Relaxed point defects in CuRuO4 (I41md)

Each is one defect in a periodic cell, named by the atoms that it adds and removes. Nearby atoms may have rearranged, and its site needn't be the most stable one. Unless it was free, the lattice is the bulk crystal's, which may come from another functional.

One O vacancy (Cu16O63Ru16, net moment 0.8 μB), relaxed in r2SCAN:
95
Lattice="6.3434 -6.3434 6.012 6.3434 6.3434 6.012 -6.3434 6.3434 6.012" pbc="T T T"
O 1.261 -0.003 1.549
Ru 0 0.027 3.016
O 0 1.94 2.993
Ru 0 3.261 4.405
O 4.433 -3.178 4.539
Cu 3.162 0.003 4.454
O 1.22 0.094 4.508
O 4.421 3.175 4.536
O -1.85 3.111 4.581
O 1.85 3.111 4.581
O 0 4.348 5.948
O 3.164 -1.274 6.045
O 3.191 1.255 6.049
Ru 3.171 3.158 6.011
O -3.154 5.073 6.046
O 3.154 5.073 6.046
Cu 6.343 -3.186 7.403
O -1.884 3.127 7.445
O 1.884 3.127 7.445
Cu 0 3.2 7.428
Cu 6.343 3.2 7.445
O 4.411 -3.176 7.461
O 1.247 0.046 7.507
Ru 3.174 -0.013 7.511
O 4.402 3.192 7.46
Ru -3.17 6.332 7.518
Ru 3.17 6.332 7.518
O 5.08 -0.006 7.55
O 7.607 -0.006 7.55
O -1.257 6.331 7.558
O 1.257 6.331 7.558
O 5.082 6.34 7.561
Cu -3.154 3.162 8.947
Cu 3.154 3.162 8.947
O 6.343 -1.922 8.987
O 3.155 -1.261 8.963
Ru 0 0.023 9.01
Ru 6.343 0.046 9.015
O 3.174 1.231 8.964
O 6.343 1.929 9.023
O 0 1.952 9.004
O -3.17 5.094 8.979
O 3.17 5.094 8.979
Ru 0 6.364 9.035
O -3.174 7.582 8.967
O 3.174 7.582 8.967
O 0 4.497 9.135
O 6.343 4.458 9.09
O 0 8.264 9.051
O 1.242 0.02 10.459
Cu 3.173 -0.007 10.455
O 5.106 -0.023 10.468
O 7.581 -0.023 10.468
Cu 9.513 -0.007 10.455
Ru 0 3.188 10.504
O 4.43 3.153 10.545
Ru 6.343 3.154 10.515
O 8.256 3.153 10.545
Cu 3.182 6.346 10.466
O -1.248 6.385 10.484
O 1.248 6.385 10.484
O 5.123 6.437 10.52
Ru 0 9.537 10.514
O 1.922 9.519 10.548
O 1.91 3.165 10.551
O 0 1.926 11.946
Cu 0 0.009 11.956
Cu 6.343 -0.028 11.976
O 6.343 1.892 11.963
Ru 3.179 3.157 12.015
Ru 9.507 3.157 12.015
O 6.343 4.335 11.975
O 0 4.423 11.962
Cu 6.343 6.268 11.988
Cu 0 6.359 11.962
O 0 8.294 11.97
Ru 3.172 9.501 12.023
O 0 10.775 11.967
O 3.173 1.252 12.063
O 9.513 1.252 12.063
O 3.179 5.07 12.057
O 3.153 7.598 12.061
Cu 6.343 3.14 13.46
O 1.932 3.167 13.473
O 4.424 3.157 13.458
O 8.262 3.157 13.458
Ru 3.169 6.33 13.523
O 5.096 6.389 13.519
O 1.941 9.535 13.472
Cu 3.179 3.158 14.96
Cu 9.508 3.158 14.96
O 3.188 5.083 14.975
O 3.169 7.575 14.976
O 6.343 4.45 15.054
O 5.101 6.364 16.471
